Relaxed crystal structures

Sc11Co4In9 (Cmmm), relaxed in r2SCAN+rVV10:
{"group": "Cmmm", "cell": {"a": 13.816, "b": 20.653, "c": 3.325}, "sites": [["Sc", "2a", 0, 0, 0], ["Sc", "4g", 0.313, 0, 0], ["Sc", "4i", 0, 0.1577, 0], ["Sc", "4i", 0, 0.3736, 0], ["Sc", "8p", 0.2512, 0.3315, 0], ["Co", "8q", 0.1505, 0.3988, 0.5], ["In", "2c", 0.5, 0, 0.5], ["In", "8q", 0.1065, 0.262, 0.5], ["In", "8q", 0.1489, 0.0718, 0.5]]}

CaPdIn4 (Cmcm), relaxed in r2SCAN+rVV10:
{"group": "Cmcm", "cell": {"a": 4.464, "b": 16.65, "c": 7.497}, "sites": [["Ca", "4c", 0, 0.3725, 0.25], ["Pd", "4c", 0, 0.7264, 0.25], ["In", "4a", 0, 0, 0], ["In", "4c", 0, 0.5655, 0.25], ["In", "8f", 0, 0.1826, 0.0493]]}

NaNi2In9 (P6/mmm), relaxed in r2SCAN+rVV10:
{"group": "P6/mmm", "cell": {"a": 8.674, "c": 4.238}, "sites": [["Na", "1a", 0, 0, 0], ["Ni", "2c", "1/3", "2/3", 0], ["In", "3f", 0.5, 0, 0], ["In", "6m", 0.2059, 0.4118, 0.5]]}

SrNiIn4 (Cmcm), relaxed in r2SCAN+rVV10:
{"group": "Cmcm", "cell": {"a": 4.464, "b": 17.059, "c": 7.266}, "sites": [["Sr", "4c", 0, 0.3795, 0.25], ["Ni", "4c", 0, 0.7256, 0.25], ["In", "4a", 0, 0, 0], ["In", "4c", 0, 0.5765, 0.25], ["In", "8f", 0, 0.1901, 0.0498]]}

CuIn3As2Se2 (P-4m2), relaxed in r2SCAN:
{"group": "P-4m2", "cell": {"a": 4.24, "c": 11.804}, "sites": [["Cu", "1a", 0, 0, 0], ["In", "1d", 0, 0, 0.5], ["In", "2f", 0.5, 0.5, 0.2369], ["As", "2g", 0, 0.5, 0.368], ["Se", "2g", 0, 0.5, 0.8967]]}

CuIn3As2Se2 (Cmm2), relaxed in r2SCAN+rVV10:
{"group": "Cmm2", "cell": {"a": 8.464, "b": 8.43, "c": 5.893}, "sites": [["Cu", "2a", 0, 0, 0], ["In", "2b", 0, 0.5, 0.0423], ["In", "4c", 0.25, 0.25, 0.4924], ["As", "4d", 0.2251, 0, 0.2372], ["Se", "4e", 0, 0.2412, 0.7716]]}
